Relaxed surfaces of ZrGe2 (Fddd)

Miller indices refer to the conventional cell with roughly a = 5.2 Å, b = 8.9 Å, c = 9.2 Å. A slab's termination, or an adsorbate's site, needn't be the most stable one. Unless it was free, the lattice is the bulk crystal's, which may come from another functional.

A (111) slab (8 Ge and 4 Zr atoms), relaxed in RPBE with the first 7 atoms held:
12
Lattice="5.2694 0 0 -1.3474 5.1735 0 0 0 22.928" pbc="T T F"
Ge 0.173 1.604 6.634
Ge 2.637 4.69 7.214
Zr 2.708 2.014 7.704
Zr 0.065 4.152 8.575
Ge -0.039 1.3 9.177
Ge 2.649 3.488 10.051
Ge 2.741 0.73 10.377
Ge 0.159 2.914 11.252
Zr 0.051 0.061 11.857
Zr 2.685 2.205 12.724
Ge 1.399 4.696 13.208
Ge -0.048 2.601 13.793
